Relaxed structures from a DFT study of interstitial C at the metastable form of the coincidence interface of Si-terminated NiSi2(111) with O-terminated α-quartz SiO2(0001)

They can include metastable forms and reference structures, such as a clean host or a free molecule. Learned potentials proposed many of the starting structures, and made any amorphous part.

A periodic cell (CNi37O48Si94), relaxed in r2SCAN with the first 33 atoms held:
180
Lattice="9.52 3.2978 0 -7.616 6.5957 0 -0.1649 -0.3403 27.5244" pbc="T T T"
Si -4.725 6.438 22.574
Si 0.007 7.894 22.567
Si -1.216 3.281 22.749
Si 3.422 4.505 22.912
O 3.299 1.285 23.177
O 0.062 6.481 23.345
O -1.65 4.631 23.546
O 7.673 2.518 23.643
O -0.281 2.346 23.702
O 2.869 5.795 23.733
O -5.008 5.403 23.787
O 3.897 3.492 24.135
Si -0.904 5.771 24.498
Si 3.814 1.872 24.638
Si 0.181 2.374 25.287
Si 2.185 5.782 25.254
Si 0.182 8.958 25.283
Si -5.48 5.61 25.359
Si 5.989 5.664 25.499
Ni -1.783 7.681 25.869
Ni 2.107 1.283 26.104
Ni 4.049 4.513 26.11
Ni 0.314 4.602 26.08
Ni -1.708 1.211 26.214
Ni 2.094 7.889 26.163
Ni -3.618 4.494 26.277
Si 0.221 0.179 26.719
Si 5.904 3.304 26.705
Si 3.986 6.716 26.737
Si 2.149 3.438 26.804
Si -1.619 3.474 26.782
Si -3.626 6.698 26.785
Si 0.19 6.78 26.765
Si -1.556 8.096 0.691
Si 2.285 1.552 0.826
Si 0.407 4.842 0.815
Si 4.185 4.782 0.815
Si -1.534 1.533 0.893
Si -3.389 4.859 0.933
Si 2.272 8.135 0.865
Ni 6.085 3.675 1.609
Ni 0.352 7.033 1.646
Ni 4.197 6.997 1.608
Ni 0.377 0.441 1.653
Ni -1.486 3.727 1.685
Ni 2.289 3.729 1.684
Ni -3.434 7.052 1.677
Si 0.398 2.619 2.406
Si 4.18 2.626 2.406
Si -5.34 5.918 2.364
Si -1.53 5.935 2.4
Si 2.27 5.93 2.362
Si 6.103 5.893 2.357
Si 0.376 9.215 2.371
Si 6.073 3.672 3.927
Si 0.352 6.984 3.949
Si 4.172 6.988 3.932
Si 0.362 0.396 3.96
Si -1.525 3.687 3.976
Si 2.273 3.686 3.969
Si -3.436 7.008 3.966
Ni -5.343 5.895 4.706
Ni -1.549 5.885 4.745
Ni 2.264 5.888 4.705
Ni 6.071 5.868 4.689
Ni 0.36 9.173 4.71
Ni 0.379 2.575 4.75
Ni 4.17 2.598 4.753
Si -1.544 1.476 5.471
Si 2.278 1.482 5.538
Si -3.456 4.765 5.484
Si 0.361 4.779 5.484
Si 4.164 4.785 5.493
Si -1.552 8.084 5.505
Si 2.274 8.08 5.465
Si 2.26 5.838 7.047
Si 6.058 5.833 7.035
Si 0.349 9.136 7.047
Si 0.364 2.541 7.079
Si 4.148 2.557 7.091
Si -5.347 5.875 7.062
Si -1.579 5.859 7.074
Ni -1.556 1.434 7.76
Ni -3.476 4.725 7.794
Ni 0.34 4.748 7.782
Ni 4.157 4.743 7.806
Ni 2.282 8.037 7.751
Ni -1.584 8.053 7.813
Ni 2.265 1.466 7.875
Si -1.563 3.621 8.543
Si 0.336 6.967 8.512
Si 0.359 0.341 8.6
Si 6.074 3.633 8.633
Si 4.153 6.918 8.631
Si 2.237 3.666 8.683
Si -3.457 6.927 8.658
Si -1.521 1.395 10.14
Si 0.273 4.801 10.142
Si 2.271 8.033 10.095
Si 4.151 4.636 10.159
Si -3.503 4.678 10.184
Si -1.706 8.081 10.317
Si 2.322 1.513 10.397
Ni 0.253 7.025 10.695
Ni 0.374 0.292 10.85
Ni -1.593 3.6 10.766
Ni 6.152 3.667 10.885
Ni -3.475 6.798 10.91
Ni 4.134 6.9 10.911
Ni 2.075 3.826 10.954
Ni 4.095 2.584 11.453
Si 0.29 2.501 11.631
Si -5.394 5.809 11.626
Si -1.552 5.754 11.638
Si 6.132 5.787 11.785
Si 2.096 6.091 11.8
Si 0.543 8.998 12.002
Ni 3.989 4.949 12.459
C 0.841 7.207 12.665
Si -1.427 3.124 13.15
Si 3.599 3.008 13.581
Si -0.296 6.147 13.677
Si 8.121 4.061 13.774
Si 3.984 6.353 14.074
O 2.14 3.028 14.348
O -0.057 0.157 14.534
O 3.052 7.586 14.546
O 0.615 5.182 14.646
O -1.399 6.843 14.616
O 4.532 2.248 14.696
O 6.946 4.168 14.941
O 5.289 6.418 15.021
Si 1.443 4.024 15.417
Si 2.335 8.778 15.41
Si -2.423 7.639 15.553
Si 6.246 5.35 15.809
O -3.549 6.621 16.122
O 1.031 8.167 16.142
O 2.633 4.752 16.283
O 0.486 3.132 16.378
O -2.167 2.994 16.488
O -6.106 5.999 16.471
O 5.257 4.616 16.846
O -1.566 8.208 16.802
Si -4.712 6.316 17.203
Si -0.826 3.291 17.325
Si -0.047 8.339 17.34
Si 3.768 4.748 17.458
O -0.795 4.814 17.852
O 7.701 3.196 18.025
O 2.654 1.037 18.093
O -4.342 5.045 18.153
O 3.672 6.147 18.247
O 3.568 3.502 18.436
O 0.274 7.175 18.415
O -0.849 2.269 18.574
Si -0.274 5.789 19.032
Si 4.302 7.358 19.112
Si 3.073 2.155 19.163
Si 7.974 4.25 19.213
O 3.057 8.199 19.694
O 0.936 5.08 19.86
O -1.564 6.117 19.933
O 1.75 2.539 20.005
O 6.589 4.59 19.994
O 4.285 1.586 20.063
O -0.506 0.327 20.255
O -4.293 3.487 20.312
Si 1.138 3.785 20.833
Si 2.301 9.036 20.843
Si -2.439 7.095 20.861
Si 5.855 5.518 21.109
O -0.337 3.502 21.413
O -3.449 6.084 21.642
O 1.315 8.018 21.628
O -6.098 6.471 21.74
O -1.402 7.96 21.764
O 4.647 4.772 21.898
O 2.165 4.007 22.052
O -2.6 2.618 22.253

A slab (CNi37O48Si94, net moment 3.7 μB), relaxed in r2SCAN with the first 33 atoms held:
180
Lattice="9.52 3.2978 0 -7.616 6.5957 0 0 0 39.92" pbc="T T F"
Si -4.725 6.438 15.118
Si 0.007 7.894 15.111
Si -1.216 3.281 15.294
Si 3.422 4.505 15.457
O 3.299 1.285 15.722
O 0.062 6.481 15.89
O -1.65 4.631 16.091
O -0.281 2.346 16.247
O 0.057 9.114 16.187
O -5.008 5.403 16.331
O 2.869 5.795 16.277
O 3.897 3.492 16.68
Si -0.904 5.771 17.042
Si 3.814 1.872 17.183
Si 0.181 2.374 17.831
Si 2.185 5.782 17.799
Si 0.182 8.958 17.827
Si -5.48 5.61 17.904
Si 5.989 5.664 18.043
Ni -1.783 7.681 18.413
Ni 2.107 1.283 18.648
Ni 0.314 4.602 18.624
Ni 4.049 4.513 18.654
Ni 2.094 7.889 18.708
Ni -3.618 4.494 18.822
Ni 7.812 4.509 18.758
Si 5.904 3.304 19.25
Si 0.221 0.179 19.264
Si 2.149 3.438 19.348
Si -1.619 3.474 19.327
Si -3.626 6.698 19.329
Si 3.986 6.716 19.282
Si 0.19 6.78 19.31
O 2.371 9.025 6.499
O -2.164 7.374 6.632
O 0.917 4.12 6.867
O 5.606 5.747 6.883
O 2.716 2.308 7.579
O 7.407 3.978 7.663
O -0.723 0.845 8.047
Si 1.935 9.236 8.041
O 4.071 2.455 8.069
Si 1.759 3.573 8.133
Si -2.756 7.574 8.121
Si 6.479 5.287 8.162
O -3.75 6.403 8.602
O 0.891 8.164 8.631
O -2.022 3.091 8.764
O 2.732 4.646 8.854
O -6.35 6.037 9.073
O 0.669 3.001 9.192
O 5.406 4.818 9.288
O -1.66 7.821 9.286
Si -4.89 6.228 9.724
Si -0.812 3.175 9.827
Si -0.181 8.154 9.829
Si 3.93 4.666 9.935
O -0.832 4.637 10.509
O 7.407 2.965 10.629
O -4.493 4.938 10.628
O 2.665 0.952 10.654
O 3.832 3.349 10.87
O 3.708 5.946 10.897
O 0.285 7.014 10.873
O -1.08 2.079 10.984
Si 3.14 2.121 11.643
Si -0.283 5.694 11.582
Si 7.878 4.059 11.707
Si 4.32 7.214 11.66
O 3.108 7.999 12.367
O 1.821 2.612 12.456
O 0.936 5.098 12.482
O -1.554 6.095 12.495
O 4.262 1.535 12.649
O 9.085 3.492 12.609
O 6.619 4.405 12.681
O 5.375 6.717 12.799
Si 1.165 3.767 13.372
Si -2.433 7.061 13.414
Si 2.335 8.977 13.363
Si 5.898 5.459 13.666
O -0.311 3.441 13.963
O -3.43 6.056 14.233
O 1.319 8.035 14.207
O -6.096 6.474 14.271
O -1.41 7.941 14.334
O 4.643 4.797 14.465
O 2.167 3.958 14.629
O -2.599 2.598 14.845
Si -1.712 7.782 20.76
Si 2.135 1.239 20.898
Si 0.26 4.533 20.888
Si 4.041 4.474 20.883
Si 2.124 7.828 20.936
Si -3.533 4.547 21.003
Si 7.848 4.529 20.964
Ni 0.229 0.136 21.736
Ni 5.943 3.376 21.67
Ni -3.584 6.739 21.743
Ni 0.201 6.734 21.712
Ni 4.052 6.695 21.681
Ni -1.633 3.425 21.758
Ni 2.148 3.428 21.754
Si -5.483 5.617 22.441
Si 2.119 5.634 22.421
Si 5.957 5.593 22.423
Si 0.228 8.918 22.445
Si 0.256 2.324 22.472
Si 4.042 2.321 22.46
Si -1.674 5.638 22.464
Si 0.228 0.132 24.044
Si -1.657 3.426 24.047
Si 2.151 3.423 24.039
Si 5.937 3.407 23.989
Si -3.572 6.727 24.033
Si 0.215 6.731 24.016
Si 4.038 6.723 24.006
Ni 0.256 2.328 24.814
Ni 4.051 2.317 24.806
Ni -5.475 5.628 24.798
Ni -1.677 5.629 24.809
Ni 2.123 5.638 24.761
Ni 5.939 5.605 24.758
Ni 0.214 8.924 24.794
Si 4.022 4.519 25.526
Si 7.855 4.532 25.547
Si 2.13 7.829 25.537
Si 2.153 1.228 25.602
Si -3.573 4.508 25.554
Si 0.23 4.534 25.559
Si -1.677 7.819 25.597
Si 0.256 2.339 27.144
Si 4.053 2.297 27.146
Si -5.454 5.634 27.15
Si -1.688 5.648 27.14
Si 2.114 5.636 27.104
Si 5.93 5.596 27.1
Si 0.223 8.927 27.133
Ni 3.99 4.487 27.813
Ni 7.866 4.542 27.847
Ni 2.143 7.836 27.823
Ni 2.159 1.243 27.941
Ni -3.561 4.489 27.866
Ni 0.211 4.558 27.863
Ni -1.675 7.824 27.94
Si 4.026 6.686 28.62
Si 0.256 0.119 28.655
Si -1.663 3.428 28.694
Si 5.941 3.45 28.651
Si -3.563 6.687 28.734
Si 0.248 6.779 28.695
Si 2.082 3.44 28.754
Si 4.016 4.375 30.132
Si 7.91 4.498 30.181
Si 0.166 4.689 30.19
Si 2.179 7.819 30.208
Si -3.546 4.437 30.26
Si 2.297 1.283 30.39
Si -1.776 7.911 30.455
Ni 4.062 6.642 30.821
Ni 6.03 3.533 30.89
Ni -7.259 6.692 30.894
Ni -1.593 3.403 31.027
Ni -3.551 6.535 30.994
Ni 0.264 6.854 30.97
Ni 1.901 3.598 31.053
Ni 3.959 2.363 31.517
Si 0.224 2.185 31.71
Si -5.451 5.484 31.805
Si -1.603 5.722 31.784
Si 0.257 9.037 31.785
Si 6.032 5.637 31.862
Ni 4.096 4.701 32.306
Si 1.906 5.797 32.289
C 1.229 4.176 33.016
Si -0.625 4.213 33.245
Si -0.127 0.265 33.331
Si 2.774 3.181 33.319
Si 3.827 6.82 33.286
Si -1.662 2.193 33.385

A slab (CNi37O48Si94, net moment 3.8 μB), relaxed in r2SCAN with the first 33 atoms held:
180
Lattice="9.52 3.2978 0 -7.616 6.5957 0 0 0 39.92" pbc="T T F"
Si -4.725 6.438 15.118
Si 0.007 7.894 15.111
Si -1.216 3.281 15.294
Si 3.422 4.505 15.457
O 3.299 1.285 15.722
O 0.062 6.481 15.89
O -1.65 4.631 16.091
O -0.281 2.346 16.247
O 0.057 9.114 16.187
O -5.008 5.403 16.331
O 2.869 5.795 16.277
O 3.897 3.492 16.68
Si -0.904 5.771 17.042
Si 3.814 1.872 17.183
Si 0.181 2.374 17.831
Si 2.185 5.782 17.799
Si 0.182 8.958 17.827
Si -5.48 5.61 17.904
Si 5.989 5.664 18.043
Ni -1.783 7.681 18.413
Ni 2.107 1.283 18.648
Ni 0.314 4.602 18.624
Ni 4.049 4.513 18.654
Ni 2.094 7.889 18.708
Ni -3.618 4.494 18.822
Ni 7.812 4.509 18.758
Si 5.904 3.304 19.25
Si 0.221 0.179 19.264
Si 2.149 3.438 19.348
Si -1.619 3.474 19.327
Si -3.626 6.698 19.329
Si 3.986 6.716 19.282
Si 0.19 6.78 19.31
O 2.368 9.025 6.498
O -2.164 7.372 6.632
O 0.919 4.119 6.866
O 5.604 5.748 6.884
O 2.716 2.307 7.58
O 7.406 3.978 7.663
O -0.724 0.845 8.047
Si 1.933 9.236 8.04
O 4.07 2.454 8.068
Si 1.759 3.573 8.132
Si -2.756 7.574 8.121
Si 6.478 5.287 8.163
O -3.75 6.403 8.603
O 0.891 8.164 8.632
O -2.022 3.091 8.764
O 2.733 4.646 8.853
O -6.35 6.038 9.072
O 0.668 3.002 9.192
O 5.406 4.818 9.29
O -1.66 7.822 9.286
Si -4.891 6.227 9.724
Si -0.812 3.176 9.827
Si -0.181 8.154 9.829
Si 3.929 4.665 9.936
O -0.833 4.637 10.51
O 7.406 2.964 10.63
O -4.495 4.935 10.626
O 2.664 0.95 10.656
O 3.831 3.346 10.868
O 3.706 5.943 10.899
O 0.284 7.014 10.873
O -1.079 2.079 10.984
Si 3.14 2.12 11.643
Si -0.284 5.694 11.583
Si 7.877 4.06 11.707
Si 4.319 7.214 11.66
O 3.106 8 12.365
O 1.82 2.612 12.456
O 0.935 5.098 12.482
O -1.555 6.096 12.495
O 4.262 1.536 12.65
O 9.084 3.493 12.611
O 6.618 4.407 12.68
O 5.373 6.718 12.8
Si 1.165 3.766 13.372
Si -2.434 7.062 13.415
Si 2.334 8.977 13.363
Si 5.897 5.46 13.666
O -0.311 3.441 13.963
O -3.429 6.056 14.233
O 1.319 8.035 14.207
O -6.096 6.474 14.27
O -1.41 7.941 14.334
O 4.644 4.797 14.465
O 2.167 3.958 14.629
O -2.6 2.599 14.846
Si -1.715 7.78 20.762
Si 2.133 1.243 20.896
Si 0.258 4.531 20.887
Si 4.038 4.471 20.883
Si 2.12 7.828 20.937
Si -3.54 4.55 21.004
Si 7.841 4.527 20.962
Ni 0.226 0.139 21.731
Ni 5.939 3.372 21.676
Ni 0.2 6.73 21.713
Ni 4.043 6.693 21.677
Ni -1.636 3.425 21.751
Ni 2.146 3.431 21.759
Ni -3.589 6.744 21.752
Si -5.489 5.616 22.441
Si 2.116 5.633 22.436
Si 5.952 5.595 22.414
Si 0.226 8.916 22.442
Si 0.253 2.326 22.468
Si 4.036 2.325 22.472
Si -1.678 5.635 22.462
Si 0.226 0.131 24.038
Si -1.66 3.425 24.039
Si 2.144 3.428 24.044
Si 5.936 3.404 23.992
Si -3.583 6.734 24.041
Si 0.206 6.72 24.018
Si 4.03 6.714 24.003
Ni 5.937 5.606 24.743
Ni 0.252 2.329 24.812
Ni 4.042 2.331 24.827
Ni -5.484 5.615 24.794
Ni -1.69 5.622 24.804
Ni 2.113 5.636 24.787
Ni 0.221 8.913 24.786
Si 4.027 4.534 25.541
Si 7.848 4.527 25.525
Si 2.146 1.223 25.588
Si -3.582 4.501 25.559
Si 0.214 4.531 25.575
Si -1.68 7.816 25.581
Si 2.126 7.826 25.567
Si 0.247 2.34 27.141
Si -5.475 5.625 27.142
Si -1.706 5.627 27.138
Si 2.105 5.63 27.13
Si 5.942 5.611 27.087
Si 0.222 8.911 27.118
Si 4.042 2.321 27.161
Ni 4.027 4.535 27.841
Ni 7.859 4.529 27.805
Ni 2.15 1.229 27.916
Ni -3.585 4.483 27.873
Ni 0.18 4.545 27.893
Ni -1.681 7.811 27.9
Ni 2.127 7.833 27.873
Si 5.966 3.433 28.636
Si 0.225 0.151 28.666
Si -1.69 3.389 28.741
Si 2.107 3.459 28.693
Si -3.568 6.67 28.718
Si 0.213 6.748 28.727
Si 4.023 6.716 28.71
Si 4.083 4.474 30.148
Si 7.892 4.504 30.174
Si 2.109 7.854 30.214
Si 2.259 1.288 30.306
Si -3.571 4.402 30.282
Si 0.153 4.585 30.274
Si -1.739 7.806 30.356
Ni 0.285 0.221 30.919
Ni 6.078 3.427 30.86
Ni -1.661 3.326 31.027
Ni 2.04 3.632 30.958
Ni -3.549 6.52 30.975
Ni 3.966 6.744 30.987
Ni 0.202 6.8 31.005
Ni 4.037 2.305 31.257
Si -5.502 5.67 31.744
Si -1.621 5.591 31.846
Si 0.298 8.983 31.892
Si 0.4 2.324 32.029
Si 2.02 5.792 31.961
Ni 4.03 4.518 32.361
C -2.591 2.702 32.93
Si 5.144 6.388 32.914
Si 2.709 2.708 32.999
Si 6.281 4.22 32.981
Si -1.118 3.696 33.321
Si -7.357 6.496 33.309
Si 3.144 7.375 33.47

A slab (Ni37O48Si94, net moment 3.7 μB), relaxed in r2SCAN with the first 33 atoms held:
179
Lattice="9.52 3.2978 0 -7.616 6.5957 0 0 0 39.92" pbc="T T F"
Si -4.725 6.438 15.118
Si 0.007 7.894 15.111
Si -1.216 3.281 15.294
Si 3.422 4.505 15.457
O 3.299 1.285 15.722
O 0.062 6.481 15.89
O -1.65 4.631 16.091
O -0.281 2.346 16.247
O 0.057 9.114 16.187
O -5.008 5.403 16.331
O 2.869 5.795 16.277
O 3.897 3.492 16.68
Si -0.904 5.771 17.042
Si 3.814 1.872 17.183
Si 0.181 2.374 17.831
Si 2.185 5.782 17.799
Si 0.182 8.958 17.827
Si -5.48 5.61 17.904
Si 5.989 5.664 18.043
Ni -1.783 7.681 18.413
Ni 2.107 1.283 18.648
Ni 0.314 4.602 18.624
Ni 4.049 4.513 18.654
Ni 2.094 7.889 18.708
Ni -3.618 4.494 18.822
Ni 7.812 4.509 18.758
Si 5.904 3.304 19.25
Si 0.221 0.179 19.264
Si 2.149 3.438 19.348
Si -1.619 3.474 19.327
Si -3.626 6.698 19.329
Si 3.986 6.716 19.282
Si 0.19 6.78 19.31
O 2.376 9.026 6.501
O -2.169 7.367 6.631
O 0.908 4.113 6.872
O 5.611 5.752 6.88
O 2.71 2.302 7.58
O 7.408 3.979 7.659
O -0.723 0.844 8.047
Si 1.934 9.235 8.041
O 4.067 2.452 8.065
Si 1.753 3.567 8.135
Si -2.759 7.571 8.12
Si 6.479 5.287 8.16
O -3.754 6.402 8.605
O 0.888 8.163 8.627
O -2.023 3.089 8.768
O 2.728 4.641 8.852
O -6.354 6.035 9.078
O 0.667 2.994 9.198
O 5.403 4.815 9.281
O -1.662 7.821 9.284
Si -4.893 6.225 9.727
Si -0.813 3.176 9.832
Si -0.183 8.156 9.826
Si 3.928 4.66 9.931
O -0.829 4.641 10.506
O 7.405 2.97 10.621
O -4.495 4.932 10.627
O 2.662 0.946 10.661
O 3.833 3.342 10.864
O 3.708 5.938 10.896
O 0.282 7.02 10.875
O -1.086 2.085 10.993
Si 3.138 2.12 11.644
Si -0.285 5.698 11.581
Si 7.881 4.056 11.706
Si 4.325 7.205 11.66
O 3.116 7.984 12.378
O 1.819 2.618 12.453
O 0.932 5.103 12.484
O -1.56 6.098 12.489
O 9.096 3.482 12.593
O 4.257 1.538 12.655
O 6.628 4.39 12.692
O 5.386 6.705 12.79
Si 1.164 3.77 13.371
Si -2.436 7.062 13.414
Si 2.339 8.972 13.361
Si 5.902 5.451 13.667
O -0.312 3.442 13.963
O -3.429 6.054 14.233
O 1.318 8.038 14.207
O -6.095 6.475 14.27
O -1.41 7.939 14.333
O 4.644 4.795 14.465
O 2.166 3.96 14.628
O -2.599 2.596 14.848
Si -1.714 7.779 20.763
Si 2.133 1.241 20.898
Si 0.259 4.529 20.887
Si 4.04 4.47 20.884
Si 2.121 7.83 20.936
Si 7.841 4.532 20.963
Si -3.536 4.551 21.003
Ni 0.222 0.14 21.732
Ni 5.942 3.374 21.678
Ni 0.202 6.729 21.707
Ni 4.048 6.694 21.672
Ni -1.637 3.43 21.758
Ni 2.147 3.428 21.76
Ni -3.589 6.742 21.753
Si -5.492 5.616 22.432
Si 2.119 5.634 22.425
Si 5.954 5.596 22.415
Si 0.227 8.912 22.442
Si 0.252 2.326 22.467
Si 4.04 2.322 22.471
Si -1.675 5.641 22.466
Si 0.217 0.134 24.038
Si -1.663 3.43 24.047
Si 2.15 3.421 24.045
Si 5.94 3.403 23.996
Si -3.581 6.728 24.042
Si 0.217 6.719 24.012
Si 4.034 6.718 23.997
Ni 5.933 5.608 24.75
Ni 0.247 2.334 24.811
Ni 4.052 2.32 24.824
Ni -5.499 5.617 24.778
Ni -1.679 5.634 24.814
Ni 2.129 5.635 24.767
Ni 0.219 8.903 24.788
Si -3.586 4.515 25.533
Si 4.027 4.522 25.538
Si 7.846 4.518 25.514
Si 2.144 1.222 25.575
Si 0.229 4.539 25.563
Si -1.676 7.821 25.615
Si 2.123 7.818 25.565
Si 0.245 2.338 27.136
Si -5.486 5.623 27.128
Si 2.125 5.629 27.114
Si 5.932 5.606 27.096
Si 0.222 8.905 27.132
Si 4.05 2.31 27.163
Si -1.682 5.649 27.151
Ni -3.58 4.513 27.827
Ni 4.016 4.512 27.834
Ni 7.852 4.515 27.788
Ni 2.146 1.225 27.887
Ni 0.225 4.56 27.87
Ni 2.124 7.814 27.877
Ni -1.67 7.826 27.963
Si -1.673 3.404 28.61
Si 0.229 0.132 28.651
Si 2.098 3.421 28.723
Si 5.96 3.456 28.704
Si -3.583 6.694 28.736
Si 4.038 6.712 28.657
Si 0.229 6.744 28.768
Si 3.987 4.435 30.139
Si -3.551 4.443 30.211
Si 7.908 4.502 30.169
Si 2.218 1.234 30.314
Si 0.19 4.631 30.261
Si 2.142 7.826 30.259
Si -1.738 7.853 30.419
Ni -1.624 3.356 30.823
Ni 0.27 0.145 30.88
Ni 4.057 6.694 30.9
Ni 1.964 3.521 31.018
Ni 6.049 3.611 30.966
Ni -3.596 6.521 31.006
Ni 0.209 6.813 31.075
Ni 4.036 2.319 31.304
Si -1.673 5.516 31.825
Si -5.524 5.581 31.948
Si 2.077 5.759 31.91
Si 6.027 5.762 32.04
Si 0.228 9 31.974
Si 0.208 2.293 32.057
Ni 4.059 4.576 32.383
Si 2.756 2.732 33.126
Si 5.421 2.746 33.088
Si -1.648 3.503 33.236
Si -7.394 6.664 33.25
Si 3.919 6.738 33.332

A slab (CNi37O48Si94, net moment 3.8 μB), relaxed in r2SCAN with the first 33 atoms held:
180
Lattice="9.52 3.2978 0 -7.616 6.5957 0 0 0 39.92" pbc="T T F"
Si -4.725 6.438 15.118
Si 0.007 7.894 15.111
Si -1.216 3.281 15.294
Si 3.422 4.505 15.457
O 3.299 1.285 15.722
O 0.062 6.481 15.89
O -1.65 4.631 16.091
O -0.281 2.346 16.247
O 0.057 9.114 16.187
O -5.008 5.403 16.331
O 2.869 5.795 16.277
O 3.897 3.492 16.68
Si -0.904 5.771 17.042
Si 3.814 1.872 17.183
Si 0.181 2.374 17.831
Si 2.185 5.782 17.799
Si 0.182 8.958 17.827
Si -5.48 5.61 17.904
Si 5.989 5.664 18.043
Ni -1.783 7.681 18.413
Ni 2.107 1.283 18.648
Ni 0.314 4.602 18.624
Ni 4.049 4.513 18.654
Ni 2.094 7.889 18.708
Ni -3.618 4.494 18.822
Ni 7.812 4.509 18.758
Si 5.904 3.304 19.25
Si 0.221 0.179 19.264
Si 2.149 3.438 19.348
Si -1.619 3.474 19.327
Si -3.626 6.698 19.329
Si 3.986 6.716 19.282
Si 0.19 6.78 19.31
O 2.367 9.023 6.498
O -2.16 7.374 6.634
O 0.92 4.12 6.865
O 5.605 5.747 6.886
O 2.717 2.308 7.579
O 7.406 3.977 7.665
O -0.723 0.845 8.048
Si 1.934 9.235 8.041
O 4.072 2.456 8.069
Si 1.76 3.574 8.132
Si -2.754 7.575 8.122
Si 6.478 5.287 8.164
O -3.748 6.404 8.602
O 0.892 8.163 8.634
O -2.022 3.091 8.764
O 2.733 4.646 8.853
O -6.348 6.038 9.071
O 0.669 3.003 9.19
O 5.407 4.819 9.291
O -1.66 7.824 9.289
Si -4.889 6.228 9.723
Si -0.811 3.177 9.827
Si -0.18 8.155 9.831
Si 3.93 4.666 9.937
O -0.831 4.639 10.508
O 7.409 2.967 10.63
O -4.493 4.937 10.627
O 2.664 0.952 10.653
O 3.83 3.349 10.87
O 3.706 5.946 10.898
O 0.284 7.016 10.877
O -1.077 2.081 10.984
Si 3.141 2.12 11.643
Si -0.283 5.694 11.583
Si 7.877 4.063 11.708
Si 4.317 7.217 11.66
O 3.103 8.005 12.36
O 1.821 2.61 12.457
O 0.937 5.096 12.48
O -1.554 6.092 12.497
O 4.264 1.533 12.647
O 9.08 3.497 12.617
O 6.614 4.412 12.676
O 5.368 6.722 12.803
Si 1.166 3.765 13.372
Si -2.433 7.06 13.414
Si 2.333 8.979 13.363
Si 5.895 5.463 13.666
O -0.311 3.441 13.963
O -3.429 6.056 14.233
O 1.32 8.035 14.207
O -6.095 6.474 14.27
O -1.409 7.942 14.333
O 4.644 4.796 14.465
O 2.167 3.958 14.629
O -2.599 2.599 14.844
Si -1.713 7.78 20.763
Si 2.131 1.244 20.897
Si 0.262 4.533 20.886
Si 4.038 4.471 20.884
Si 2.121 7.83 20.936
Si 7.843 4.535 20.963
Si -3.536 4.551 21.003
Ni 0.222 0.142 21.733
Ni 5.944 3.375 21.672
Ni -3.592 6.742 21.749
Ni 0.202 6.733 21.713
Ni 4.047 6.692 21.675
Ni -1.632 3.433 21.758
Ni 2.146 3.429 21.765
Si -5.493 5.615 22.433
Si 2.118 5.635 22.432
Si 5.957 5.596 22.414
Si 0.227 8.917 22.449
Si 0.252 2.327 22.479
Si 4.041 2.324 22.469
Si -1.678 5.643 22.469
Si 0.218 0.131 24.041
Si -1.655 3.436 24.047
Si 2.148 3.424 24.05
Si 5.94 3.405 23.99
Si -3.588 6.732 24.037
Si 0.212 6.726 24.017
Si 4.037 6.714 23.998
Ni 5.949 5.609 24.744
Ni 0.25 2.329 24.83
Ni 4.053 2.323 24.818
Ni -5.498 5.61 24.782
Ni -1.692 5.645 24.818
Ni 2.125 5.639 24.779
Ni 0.216 8.911 24.798
Si -3.588 4.511 25.543
Si 4.038 4.528 25.524
Si 7.848 4.518 25.546
Si 2.154 1.214 25.581
Si 0.219 4.544 25.556
Si -1.677 7.829 25.624
Si 2.122 7.824 25.575
Si -5.48 5.615 27.137
Si 2.126 5.637 27.121
Si 5.944 5.606 27.089
Si 0.22 8.916 27.141
Si 0.255 2.327 27.153
Si 4.061 2.31 27.154
Si -1.701 5.66 27.151
Ni -3.587 4.5 27.842
Ni 4.039 4.51 27.81
Ni 7.856 4.514 27.841
Ni 2.18 1.206 27.898
Ni 0.2 4.564 27.851
Ni 2.122 7.827 27.891
Ni -1.674 7.841 27.981
Si 2.121 3.435 28.617
Si 0.265 0.139 28.672
Si -1.688 3.415 28.65
Si 5.944 3.457 28.717
Si 4.023 6.696 28.662
Si -3.547 6.68 28.762
Si 0.22 6.774 28.75
Si -3.599 4.45 30.23
Si 4.057 4.459 30.172
Si 7.925 4.532 30.18
Si 0.154 4.643 30.172
Si 2.342 1.282 30.339
Si 2.157 7.905 30.289
Si -1.787 7.958 30.505
Ni 1.99 3.587 30.836
Ni 0.385 0.21 30.919
Ni -1.665 3.41 30.933
Ni 4.013 6.722 30.882
Ni 6.027 3.618 30.978
Ni -3.5 6.545 31.041
Ni 0.245 6.916 31.039
Ni 3.957 2.393 31.546
Si 0.291 2.337 31.702
Si -1.546 5.596 31.83
Si 0.276 9.141 31.797
Si -5.444 5.581 31.86
Si 1.778 5.602 32.042
Si 5.95 5.717 32.017
Ni 3.757 4.771 32.409
C 0.045 5.784 32.865
Si 2.355 3.168 33.175
Si -0.168 0.397 33.33
Si -1.467 2.607 33.3
Si 4.173 6.869 33.311
Si 0.229 4.252 33.816
